Relaxed structures: Pnma SrHfO3(001) on R-3m CdCN2(11-20)

2 cells of SrHfO3(001) on 3 of CdCN2(11-20), with [1-10] along [4-40-1]; the film is strained by −0.3% and −5.0% in the plane and +1.9% along its normal. The learned potential PET-MAD placed the film on the substrate, for up to three pairs of terminations. DFT then relaxed up to 6 Å on each side of the interface, with the rest of the substrate held and the rest of the film rigid, and the same atoms of each slab alone.

The interface (33 C, 33 Cd, 28 Hf, 66 N, 84 O and 28 Sr atoms), relaxed in r2SCAN+rVV10:
272
Lattice="-7.6398 5.6427 0 -8.178 -5.6427 0 0 0 51.84" pbc="T T F"
N -7.736 -3.518 6.525
C -6.721 -2.825 6.514
N -10.979 -2.129 6.524
N -5.707 -2.129 6.524
N -10.103 2.125 6.525
N -4.831 2.125 6.525
C -9.088 2.818 6.514
C -3.815 2.818 6.514
N -8.074 3.514 6.524
Cd -15.811 -0.002 6.725
Cd -10.538 -0.002 6.725
Cd -5.266 -0.002 6.725
Cd -9.358 -2.82 8.144
Cd -4.085 -2.82 8.144
Cd -6.453 2.823 8.144
N -14.257 -0.567 8.346
N -8.985 -0.567 8.346
N -3.712 -0.567 8.346
C -13.174 0.001 8.329
C -7.901 0.001 8.329
C -2.629 0.001 8.329
N -12.092 0.571 8.339
N -6.819 0.571 8.339
N -1.547 0.571 8.339
N -7.852 -3.313 10.016
C -6.726 -2.821 10.021
N -10.873 -2.328 10.016
N -5.6 -2.328 10.016
N -10.219 2.33 10.016
N -4.946 2.33 10.016
C -9.093 2.821 10.021
C -3.82 2.821 10.021
N -7.967 3.315 10.016
Cd -8.176 -5.642 10.072
Cd -10.543 0 10.072
Cd -5.27 0 10.072
Cd -9.362 -2.821 11.787
Cd -4.089 -2.821 11.787
N -14.316 -0.476 11.787
N -9.043 -0.476 11.787
N -3.77 -0.476 11.787
C -13.182 0 11.787
C -7.909 0 11.787
C -2.636 0 11.787
N -12.047 0.476 11.787
N -6.775 0.476 11.787
N -1.502 0.476 11.787
Cd -6.456 2.821 11.787
N -7.859 -3.297 13.554
C -6.725 -2.821 13.554
N -10.864 -2.346 13.554
N -5.591 -2.345 13.554
Cd -10.545 0 13.554
Cd -5.273 0 13.554
Cd 0 0 13.554
N -10.227 2.346 13.554
N -4.954 2.346 13.554
C -9.092 2.821 13.554
C -3.82 2.821 13.554
N -7.958 3.297 13.554
Cd -9.362 -2.821 15.32
Cd -4.089 -2.821 15.32
N -14.316 -0.476 15.32
N -9.043 -0.476 15.32
N -3.77 -0.476 15.32
C -13.182 0 15.32
C -7.909 0 15.32
C -2.636 0 15.32
N -12.047 0.476 15.32
N -6.775 0.476 15.32
N -1.502 0.476 15.32
Cd -6.456 2.821 15.32
N -7.859 -3.297 17.087
C -6.725 -2.821 17.087
N -10.864 -2.346 17.087
N -5.591 -2.346 17.087
Cd -10.545 0 17.087
Cd -5.273 0 17.087
Cd 0 0 17.087
N -10.227 2.346 17.087
N -4.954 2.346 17.087
C -9.092 2.821 17.087
C -3.82 2.821 17.087
N -7.958 3.297 17.087
Cd -9.362 -2.821 18.853
Cd -4.089 -2.821 18.853
N -14.316 -0.476 18.853
N -9.043 -0.476 18.853
N -3.77 -0.476 18.853
C -13.182 0 18.853
C -7.909 0 18.853
C -2.636 0 18.853
N -12.047 0.476 18.853
N -6.775 0.476 18.853
N -1.502 0.476 18.853
Cd -6.456 2.821 18.853
N -5.621 -2.342 20.478
Cd -8.189 -5.579 20.568
C -6.748 -2.806 20.591
Cd -10.543 -0.054 20.558
Cd -5.289 -0.011 20.6
N -10.197 2.31 20.615
N -4.97 2.339 20.565
C -3.834 2.8 20.626
N -7.888 -3.26 20.717
N -10.871 -2.387 20.699
C -9.087 2.833 20.662
N -7.975 3.355 20.709
N -3.703 -0.509 22.243
N -6.893 0.485 22.237
N -14.3 -0.475 22.295
C -13.169 0.002 22.31
C -7.988 -0.021 22.335
N -12.041 0.467 22.291
N -9.117 -0.534 22.402
C -2.629 0.04 22.36
N -1.524 0.599 22.439
Cd -11.669 2.808 22.357
Cd -6.482 2.796 22.439
Cd -9.422 -2.784 22.614
N -5.847 -2.307 23.49
N -4.905 2.08 23.811
Cd -10.525 0.073 23.948
Cd -7.624 5.602 23.854
C -6.886 -2.591 24.046
Cd -5.343 -0.157 24.064
N -10.112 2.46 24.154
C -3.903 2.63 24.209
C -8.983 2.911 24.267
N -7.836 3.335 24.48
N -7.949 -2.789 24.658
N -11.055 -2.477 24.663
O -3.637 0.086 25.621
O -7.305 0.201 25.591
O -11.394 0.33 25.821
O -7.822 -5.348 25.864
O -5.54 -1.991 26.341
O -5.312 3.793 26.351
Sr -9.769 -4.173 26.55
Hf -7.478 -1.47 26.627
Hf -11.534 -1.452 26.741
Hf -3.635 -1.494 26.807
Sr -13.395 1.258 26.809
Sr -9.303 1.317 26.784
Sr -5.435 1.311 26.84
Hf -7.241 4.151 26.754
O -9.501 -1.542 26.981
O -9.277 3.904 26.979
O -3.528 2.484 28.024
O -7.481 -3.087 28.122
O -11.486 2.461 28.088
O -7.218 2.513 28.094
O -7.105 -0.351 28.311
O -15.011 -0.419 28.398
O -3.894 -0.409 28.419
O -11.778 -0.423 28.451
O -1.482 0.954 29.109
O -9.379 1.003 29.214
Hf -7.708 -4.447 29.645
Sr -9.477 -1.548 29.583
Sr -9.221 4.068 29.637
Sr -5.603 -1.769 29.66
Hf -11.349 1.193 29.687
Hf -7.405 1.177 29.676
Hf -3.399 1.204 29.677
Sr -5.282 3.9 29.694
O -13.347 1.296 30.095
O -5.405 1.312 30.069
O -11.182 -2.893 30.96
O -7.959 -2.946 31.043
O -10.928 2.746 30.985
O -7.659 2.695 31.042
O -7.781 -0.109 31.246
O -7.512 5.534 31.246
O -11.1 -0.062 31.313
O -3.191 -0.062 31.313
O -13.463 -1.576 32.139
O -5.554 -1.577 32.139
Sr -9.64 -4.356 32.589
Hf -11.489 -1.642 32.605
Hf -7.534 -1.641 32.605
Hf -3.58 -1.642 32.605
Sr -13.338 1.075 32.624
Sr -5.429 1.075 32.624
Sr -9.371 1.286 32.589
Hf -7.265 4.002 32.605
O -9.516 -1.719 33.07
O -9.247 3.924 33.07
O -11.611 2.422 33.898
O -3.702 2.422 33.898
O -7.289 -3.175 33.964
O -7.02 2.468 33.964
O -15.057 -0.353 34.181
O -11.748 -0.398 34.247
O -7.149 -0.353 34.181
O -3.84 -0.398 34.247
O -9.651 -4.55 35.075
O -9.382 1.093 35.075
Hf -7.669 -4.463 35.541
Sr -5.564 -1.748 35.523
Hf -11.354 1.179 35.541
Hf -7.4 1.18 35.541
Hf -3.446 1.179 35.541
Sr -5.295 3.895 35.523
Sr -9.505 -1.534 35.558
Sr -9.235 4.109 35.558
O -13.329 1.254 36.006
O -5.42 1.254 36.006
O -11.228 -2.884 36.833
O -10.959 2.758 36.833
O -7.92 -2.93 36.9
O -7.651 2.712 36.9
O -7.781 -0.109 37.117
O -7.512 5.534 37.117
O -11.1 -0.062 37.184
O -3.191 -0.062 37.184
O -13.463 -1.576 38.01
O -5.554 -1.577 38.01
Sr -9.64 -4.356 38.46
Hf -11.489 -1.642 38.476
Hf -7.534 -1.641 38.476
Hf -3.58 -1.642 38.476
Sr -13.338 1.075 38.495
Sr -5.429 1.075 38.495
Sr -9.371 1.286 38.46
Hf -7.265 4.002 38.476
O -9.516 -1.719 38.941
O -9.247 3.924 38.941
O -7.289 -3.175 39.835
O -11.611 2.422 39.769
O -3.702 2.422 39.769
O -7.02 2.468 39.835
O -15.057 -0.353 40.051
O -11.748 -0.398 40.118
O -7.149 -0.353 40.051
O -3.84 -0.398 40.118
O -9.644 -4.553 40.98
O -9.375 1.09 40.98
Hf -7.654 -4.495 41.437
Sr -5.575 -1.732 41.445
Sr -9.503 -1.517 41.384
Hf -7.385 1.148 41.437
Hf -11.361 1.152 41.427
Hf -3.452 1.152 41.427
Sr -5.306 3.91 41.445
Sr -9.234 4.126 41.384
O -13.322 1.386 41.913
O -5.413 1.385 41.913
O -11.259 -2.796 42.606
O -10.99 2.846 42.606
O -7.968 -2.872 42.695
O -7.699 2.77 42.695
O -15.501 -0.182 42.975
O -7.592 -0.182 42.975
O -11.178 -0.093 43.044
O -3.269 -0.093 43.044
Hf -11.409 -1.878 44.334
Hf -3.5 -1.878 44.334
Hf -7.585 -1.905 44.361
O -13.433 -1.473 44.405
O -5.524 -1.473 44.405
Sr -13.235 1.022 44.402
Sr -5.327 1.021 44.402
Hf -7.316 3.738 44.361
Sr -9.571 -4.595 44.452
Sr -9.302 1.048 44.452
O -9.474 -1.373 44.89
O -9.205 4.27 44.89
O -7.512 -3.58 45.313
O -11.27 2.099 45.29
O -7.243 2.063 45.313
O -3.361 2.099 45.29

The strained slab of Pnma SrHfO3(001) alone (28 Hf, 84 O and 28 Sr atoms), relaxed in r2SCAN+rVV10:
140
Lattice="-7.6398 5.6427 0 -8.178 -5.6427 0 0 0 33.6" pbc="T T F"
O -7.84 -5.35 7.031
O -7.571 0.293 7.031
O -11.461 0.255 7.052
O -3.552 0.254 7.052
O -5.612 -1.913 7.452
O -5.343 3.73 7.452
Sr -9.762 -4.3 7.93
Sr -13.425 1.315 7.897
Sr -9.493 1.342 7.93
Sr -5.516 1.315 7.897
O -9.559 -1.789 7.957
Hf -11.588 -1.406 8.01
Hf -7.495 -1.375 7.985
Hf -3.679 -1.406 8.01
O -9.29 3.854 7.957
Hf -7.226 4.268 7.985
O -11.541 2.464 9.301
O -3.632 2.464 9.301
O -7.494 -3.078 9.383
O -7.225 2.565 9.383
O -14.998 -0.391 9.636
O -7.09 -0.391 9.637
O -11.752 -0.475 9.728
O -3.843 -0.475 9.727
O -9.403 0.963 10.409
O -1.494 0.963 10.409
Hf -7.703 -4.431 10.911
Sr -9.514 -1.558 10.895
Hf -11.36 1.205 10.919
Hf -7.434 1.211 10.911
Hf -3.451 1.205 10.919
Sr -9.245 4.085 10.895
Sr -5.581 -1.768 10.954
Sr -5.312 3.874 10.954
O -13.35 1.281 11.362
O -5.441 1.281 11.362
O -11.209 -2.896 12.221
O -10.94 2.747 12.221
O -7.969 -2.947 12.303
O -7.7 2.696 12.303
O -7.801 -0.108 12.502
O -7.532 5.535 12.502
O -11.119 -0.061 12.569
O -3.21 -0.061 12.569
O -13.483 -1.575 13.395
O -5.574 -1.575 13.395
Sr -9.66 -4.355 13.845
Sr -9.39 1.288 13.845
Hf -11.508 -1.641 13.862
Hf -7.554 -1.64 13.862
Hf -3.6 -1.641 13.862
Sr -13.358 1.076 13.88
Sr -5.449 1.076 13.88
Hf -7.285 4.003 13.862
O -9.536 -1.718 14.327
O -9.267 3.925 14.327
O -7.309 -3.173 15.221
O -11.63 2.424 15.155
O -3.721 2.424 15.155
O -7.039 2.469 15.221
O -15.077 -0.351 15.437
O -7.168 -0.351 15.437
O -11.768 -0.397 15.504
O -3.859 -0.397 15.504
O -9.402 1.094 16.331
O -1.493 1.094 16.331
Hf -7.689 -4.461 16.798
Sr -5.584 -1.747 16.779
Sr -9.524 -1.533 16.814
Hf -11.374 1.18 16.798
Hf -7.42 1.181 16.798
Hf -3.465 1.18 16.798
Sr -5.314 3.896 16.779
Sr -9.255 4.11 16.814
O -13.348 1.255 17.262
O -5.439 1.255 17.262
O -11.247 -2.883 18.09
O -10.978 2.76 18.09
O -7.94 -2.929 18.156
O -7.671 2.714 18.156
O -11.119 -0.061 18.44
O -7.801 -0.108 18.373
O -3.21 -0.061 18.44
O -7.532 5.535 18.373
O -13.483 -1.575 19.266
O -5.574 -1.575 19.266
Sr -9.66 -4.355 19.716
Hf -11.508 -1.641 19.733
Hf -7.554 -1.64 19.733
Hf -3.6 -1.641 19.733
Sr -9.39 1.288 19.716
Hf -7.285 4.003 19.733
Sr -13.358 1.076 19.751
Sr -5.449 1.076 19.751
O -9.536 -1.718 20.198
O -9.267 3.925 20.198
O -11.63 2.424 21.026
O -3.721 2.424 21.026
O -7.309 -3.173 21.092
O -7.039 2.469 21.092
O -15.077 -0.351 21.308
O -7.168 -0.351 21.308
O -11.768 -0.397 21.375
O -3.859 -0.397 21.375
O -9.395 1.091 22.237
O -1.486 1.091 22.237
Sr -9.523 -1.516 22.641
Sr -9.253 4.127 22.641
Hf -7.674 -4.494 22.694
Sr -5.595 -1.731 22.701
Hf -7.405 1.149 22.694
Hf -11.381 1.153 22.683
Hf -3.472 1.153 22.683
Sr -5.325 3.911 22.701
O -13.341 1.387 23.169
O -5.433 1.387 23.169
O -11.278 -2.795 23.863
O -11.009 2.848 23.863
O -7.987 -2.871 23.951
O -7.718 2.772 23.951
O -15.521 -0.181 24.232
O -7.612 -0.181 24.232
O -11.198 -0.091 24.301
O -3.289 -0.092 24.301
Hf -11.429 -1.877 25.59
Hf -7.604 -1.904 25.618
Hf -3.52 -1.877 25.59
Hf -7.335 3.739 25.618
Sr -9.591 -4.594 25.709
O -13.452 -1.472 25.662
O -5.544 -1.472 25.662
Sr -13.255 1.023 25.659
Sr -9.322 1.049 25.709
Sr -5.346 1.023 25.659
O -9.494 -1.372 26.147
O -9.225 4.271 26.147
O -11.29 2.1 26.547
O -3.381 2.1 26.547
O -7.532 -3.579 26.57
O -7.263 2.064 26.57

The interface (33 C, 33 Cd, 28 Hf, 66 N, 84 O and 28 Sr atoms), relaxed in r2SCAN+rVV10:
272
Lattice="-7.6398 5.6427 0 -8.178 -5.6427 0 0 0 53.76" pbc="T T F"
N -7.736 -3.518 7.315
C -6.721 -2.825 7.304
N -10.979 -2.129 7.314
N -5.707 -2.129 7.314
N -10.103 2.125 7.315
N -4.831 2.125 7.315
C -9.088 2.818 7.304
C -3.815 2.818 7.304
N -8.074 3.514 7.314
Cd -15.811 -0.002 7.515
Cd -10.538 -0.002 7.515
Cd -5.266 -0.002 7.515
Cd -9.358 -2.82 8.934
Cd -4.085 -2.82 8.934
Cd -6.453 2.823 8.934
N -14.257 -0.567 9.135
N -8.985 -0.567 9.135
N -3.712 -0.567 9.135
C -13.174 0.001 9.118
C -7.901 0.001 9.118
C -2.629 0.001 9.118
N -12.092 0.571 9.129
N -6.819 0.571 9.129
N -1.547 0.571 9.129
N -7.852 -3.313 10.806
C -6.726 -2.821 10.811
N -10.873 -2.328 10.806
N -5.6 -2.328 10.806
N -10.219 2.33 10.806
N -4.946 2.33 10.806
C -9.093 2.821 10.811
C -3.82 2.821 10.811
N -7.967 3.315 10.806
Cd -8.176 -5.642 10.862
Cd -10.543 0 10.862
Cd -5.27 0 10.862
Cd -9.362 -2.821 12.577
Cd -4.089 -2.821 12.577
N -14.316 -0.476 12.577
N -9.043 -0.476 12.577
N -3.77 -0.476 12.577
C -13.182 0 12.577
C -7.909 0 12.577
C -2.636 0 12.577
N -12.047 0.476 12.577
N -6.775 0.476 12.577
N -1.502 0.476 12.577
Cd -6.456 2.821 12.577
N -7.859 -3.297 14.343
C -6.725 -2.821 14.343
N -10.864 -2.346 14.343
N -5.591 -2.345 14.343
Cd -10.545 0 14.343
Cd -5.273 0 14.343
Cd 0 0 14.343
N -10.227 2.346 14.343
N -4.954 2.346 14.343
C -9.092 2.821 14.343
C -3.82 2.821 14.343
N -7.958 3.297 14.343
Cd -9.362 -2.821 16.11
Cd -4.089 -2.821 16.11
N -14.316 -0.476 16.11
N -9.043 -0.476 16.11
N -3.77 -0.476 16.11
C -13.182 0 16.11
C -7.909 0 16.11
C -2.636 0 16.11
N -12.047 0.476 16.11
N -6.775 0.476 16.11
N -1.502 0.476 16.11
Cd -6.456 2.821 16.11
N -7.859 -3.297 17.876
C -6.725 -2.821 17.876
N -10.864 -2.346 17.876
N -5.591 -2.346 17.876
Cd -10.545 0 17.876
Cd -5.273 0 17.876
Cd 0 0 17.876
N -10.227 2.346 17.876
N -4.954 2.346 17.876
C -9.092 2.821 17.876
C -3.82 2.821 17.876
N -7.958 3.297 17.876
Cd -9.362 -2.821 19.642
Cd -4.089 -2.821 19.642
N -14.316 -0.476 19.642
N -9.043 -0.476 19.642
N -3.77 -0.476 19.642
C -13.182 0 19.642
C -7.909 0 19.642
C -2.636 0 19.642
N -12.047 0.476 19.642
N -6.775 0.476 19.642
N -1.502 0.476 19.642
Cd -6.456 2.821 19.642
N -4.91 2.337 21.236
C -11.975 -2.822 21.319
N -10.16 2.315 21.315
N -7.78 -3.291 21.4
C -6.649 -2.807 21.419
N -10.843 -2.33 21.402
N -5.523 -2.322 21.435
Cd -15.78 0.011 21.383
Cd -10.511 0.004 21.407
Cd -5.258 0.033 21.393
C -9.05 2.814 21.43
N -7.932 3.323 21.544
N -3.527 -0.411 23.003
Cd -9.32 -2.753 23.089
C -13.193 0.017 23.125
N -12.076 0.506 23.062
N -14.323 -0.472 23.183
C -2.466 0.15 23.17
N -6.744 0.403 23.173
Cd -11.601 2.899 23.186
N -8.984 -0.611 23.299
C -7.846 -0.122 23.252
N -1.367 0.707 23.325
Cd -6.497 2.802 23.292
N -4.48 2.411 24.117
N -9.867 2.233 24.447
Cd -4.931 0.248 24.797
Cd -7.996 -5.456 24.866
C -12.069 -2.486 24.87
N -5.364 -2.035 24.856
Cd -10.677 0.171 24.892
C -8.767 2.386 24.939
C -6.314 -2.732 25.174
N -7.635 2.513 25.426
N -7.255 -3.432 25.573
N -11.447 -1.784 25.68
O -8.034 -0.773 26.735
O -3.941 0.923 26.658
O -11.658 1.125 26.654
O -7.644 5.058 26.777
O -5.61 3.247 27.517
Hf -7.896 -2.496 27.615
Hf -7.596 3.175 27.609
Hf -11.869 -2.893 27.669
O -9.641 3.014 27.737
O -5.881 -2.273 27.775
Sr -13.627 0.104 27.791
Hf -11.658 2.777 27.756
O -9.847 -3.05 27.87
Sr -1.966 0.068 27.921
Sr -5.865 0.125 27.968
Sr -9.718 0.227 27.972
O -7.549 1.532 29.004
O -7.576 -4.137 29.11
O -11.714 -1.244 29.122
O -3.833 -1.25 29.251
O -11.986 1.633 29.294
O -4.113 1.646 29.294
O -7.921 -1.403 29.409
O -7.542 4.243 29.375
O -1.824 0.402 30.317
O -9.757 0.444 30.364
Sr -9.885 -2.661 30.573
Sr -6.001 -2.654 30.614
Sr -9.595 3.052 30.634
Hf -8.027 -5.42 30.654
Hf -11.709 0.17 30.734
Hf -7.814 0.189 30.707
Hf -3.79 0.197 30.732
Sr -5.741 2.976 30.655
O -13.689 -0.025 31.035
O -5.809 0.076 30.954
O -8.169 -3.908 32.046
O -11.404 1.737 32.049
O -7.901 1.738 32.045
O -3.462 1.746 32.059
O -8.149 -1.081 32.27
O -11.468 -1.034 32.337
O -3.559 -1.034 32.337
O -7.88 4.562 32.27
O -5.922 -2.549 33.163
O -5.653 3.094 33.163
Hf -11.857 -2.614 33.63
Hf -7.903 -2.613 33.63
Hf -3.948 -2.614 33.63
Sr -13.706 0.103 33.648
Sr -5.797 0.103 33.648
Sr -9.739 0.314 33.613
Sr -1.83 0.314 33.613
Hf -7.633 3.03 33.63
O -9.885 -2.691 34.094
O -9.616 2.951 34.094
O -11.979 1.45 34.922
O -4.07 1.45 34.922
O -7.657 -4.146 34.988
O -7.388 1.496 34.988
O -7.517 -1.325 35.205
O -7.248 4.318 35.205
O -12.117 -1.37 35.271
O -4.208 -1.37 35.271
O -9.75 0.121 36.099
O -1.841 0.121 36.099
Sr -5.932 -2.72 36.547
Sr -5.663 2.923 36.547
Hf -8.037 -5.435 36.566
Sr -9.873 -2.506 36.582
Hf -11.723 0.207 36.566
Hf -7.768 0.208 36.566
Hf -3.814 0.207 36.566
Sr -9.604 3.137 36.582
O -13.697 0.282 37.03
O -5.788 0.282 37.03
O -8.288 -3.902 37.924
O -8.019 1.741 37.924
O -11.327 1.786 37.857
O -3.418 1.786 37.857
O -8.149 -1.081 38.141
O -7.88 4.562 38.141
O -11.468 -1.034 38.208
O -3.559 -1.034 38.208
O -5.922 -2.549 39.034
O -5.653 3.094 39.034
Hf -11.857 -2.614 39.501
Hf -7.903 -2.613 39.501
Hf -3.948 -2.614 39.501
Sr -13.706 0.103 39.519
Sr -5.797 0.103 39.519
Sr -9.739 0.314 39.484
Sr -1.83 0.314 39.484
Hf -7.633 3.03 39.501
O -9.885 -2.691 39.965
O -9.616 2.951 39.965
O -11.979 1.45 40.794
O -4.07 1.45 40.794
O -7.657 -4.146 40.859
O -7.388 1.496 40.859
O -12.117 -1.37 41.142
O -4.208 -1.37 41.142
O -7.517 -1.325 41.076
O -7.248 4.318 41.076
O -9.739 0.212 41.972
O -1.83 0.212 41.972
Sr -9.909 -2.58 42.404
Hf -11.72 0.232 42.439
Hf -3.811 0.232 42.439
Sr -9.639 3.063 42.404
Hf -8.041 -5.477 42.459
Sr -5.93 -2.691 42.488
Hf -7.772 0.166 42.459
Sr -5.661 2.952 42.488
O -13.696 0.241 42.883
O -5.787 0.241 42.883
O -8.183 -3.773 43.656
O -7.914 1.87 43.656
O -11.416 -1.258 43.813
O -3.507 -1.258 43.813
O -11.436 1.639 43.94
O -3.528 1.639 43.94
O -8.083 -1.034 44.119
O -7.814 4.608 44.119
O -5.924 -2.58 45.328
O -5.655 3.063 45.328
Hf -7.97 -2.843 45.368
Hf -11.789 -2.308 45.407
Hf -3.88 -2.308 45.407
Sr -13.717 0.211 45.358
Sr -5.808 0.211 45.358
Hf -7.701 2.8 45.368
Sr -9.778 0.265 45.531
Sr -1.869 0.265 45.531
O -9.898 -2.672 45.906
O -9.629 2.971 45.906
O -7.926 -4.502 46.374
O -11.834 -0.667 46.439
O -3.926 -0.667 46.439
O -7.657 1.14 46.374

The strained slab of Pnma SrHfO3(001) alone (28 Hf, 84 O and 28 Sr atoms), relaxed in r2SCAN+rVV10:
140
Lattice="-7.6398 5.6427 0 -8.178 -5.6427 0 0 0 33.6" pbc="T T F"
O -11.598 1.083 6.941
O -3.69 1.082 6.942
O -7.883 -0.756 6.981
O -7.613 4.887 6.981
O -5.891 -2.553 7.455
O -5.621 3.089 7.456
Sr -13.661 0.128 7.819
Sr -5.753 0.128 7.819
O -9.868 -2.67 8.047
Hf -7.825 -2.405 7.986
Sr -9.714 0.193 8.015
Sr -1.805 0.193 8.014
Hf -11.646 2.721 7.966
Hf -3.737 2.721 7.966
O -9.6 2.975 8.048
Hf -7.556 3.238 7.987
O -7.697 -4.208 9.234
O -7.429 1.434 9.234
O -11.988 -1.226 9.416
O -4.081 -1.226 9.417
O -12.017 1.68 9.569
O -4.106 1.681 9.57
O -7.614 -1.461 9.69
O -7.346 4.182 9.69
O -9.738 0.175 10.482
O -1.829 0.174 10.481
Hf -8.023 -5.407 10.9
Sr -9.872 -2.547 10.878
Hf -11.717 0.18 10.929
Hf -7.754 0.235 10.9
Hf -3.808 0.18 10.929
Sr -9.602 3.097 10.878
Sr -5.906 -2.651 10.962
Sr -5.638 2.991 10.962
O -13.695 0.164 11.38
O -5.787 0.166 11.38
O -8.249 -3.895 12.249
O -7.98 1.748 12.25
O -11.301 1.746 12.264
O -3.391 1.746 12.265
O -8.139 -1.091 12.498
O -7.87 4.551 12.498
O -11.457 -1.045 12.565
O -3.548 -1.045 12.565
O -5.912 -2.559 13.39
O -5.643 3.084 13.39
Sr -9.729 0.304 13.841
Sr -1.82 0.304 13.841
Hf -11.847 -2.625 13.857
Hf -7.892 -2.623 13.857
Hf -3.938 -2.625 13.857
Sr -13.696 0.092 13.875
Sr -5.787 0.092 13.875
Hf -7.623 3.019 13.857
O -9.874 -2.702 14.322
O -9.605 2.941 14.322
O -7.647 -4.157 15.216
O -11.968 1.44 15.15
O -4.059 1.44 15.15
O -7.377 1.486 15.216
O -7.506 -1.335 15.432
O -7.237 4.308 15.432
O -12.106 -1.381 15.499
O -4.197 -1.381 15.499
O -9.74 0.11 16.327
O -1.831 0.11 16.327
Hf -8.027 -5.445 16.793
Sr -5.922 -2.73 16.775
Sr -9.862 -2.517 16.81
Hf -11.712 0.197 16.793
Hf -7.758 0.198 16.793
Hf -3.803 0.197 16.793
Sr -5.652 2.912 16.775
Sr -9.593 3.126 16.81
O -13.686 0.271 17.258
O -5.777 0.271 17.258
O -11.316 1.776 18.085
O -3.407 1.776 18.085
O -8.278 -3.913 18.151
O -8.009 1.73 18.151
O -8.139 -1.091 18.369
O -11.457 -1.045 18.436
O -3.548 -1.045 18.436
O -7.87 4.551 18.369
O -5.912 -2.559 19.261
O -5.643 3.084 19.261
Hf -11.847 -2.625 19.728
Hf -7.892 -2.623 19.728
Hf -3.938 -2.625 19.728
Sr -13.696 0.092 19.747
Sr -5.787 0.092 19.747
Sr -9.729 0.304 19.712
Sr -1.82 0.304 19.712
Hf -7.623 3.019 19.728
O -9.874 -2.702 20.193
O -9.605 2.941 20.193
O -11.968 1.44 21.021
O -4.059 1.44 21.021
O -7.647 -4.157 21.087
O -7.377 1.486 21.087
O -7.506 -1.335 21.303
O -7.237 4.308 21.303
O -12.106 -1.381 21.37
O -4.197 -1.381 21.37
O -9.728 0.202 22.2
O -1.819 0.202 22.2
Sr -9.898 -2.59 22.631
Sr -9.629 3.053 22.631
Hf -8.03 -5.487 22.687
Sr -5.92 -2.701 22.716
Hf -11.709 0.222 22.666
Hf -7.761 0.156 22.687
Hf -3.8 0.222 22.666
Sr -5.651 2.942 22.716
O -13.685 0.231 23.111
O -5.776 0.231 23.111
O -8.172 -3.783 23.884
O -7.903 1.859 23.884
O -11.406 -1.269 24.04
O -3.497 -1.269 24.04
O -11.426 1.629 24.168
O -3.517 1.629 24.168
O -8.073 -1.045 24.346
O -7.803 4.598 24.346
Hf -7.96 -2.853 25.596
O -5.914 -2.59 25.556
Hf -11.778 -2.319 25.634
Hf -3.869 -2.319 25.634
Sr -13.706 0.201 25.585
Sr -5.798 0.201 25.585
Hf -7.691 2.789 25.596
O -5.644 3.053 25.556
Sr -9.767 0.255 25.759
Sr -1.858 0.255 25.759
O -9.888 -2.682 26.134
O -9.618 2.96 26.134
O -7.915 -4.513 26.602
O -7.646 1.13 26.602
O -11.824 -0.677 26.667
O -3.915 -0.677 26.667
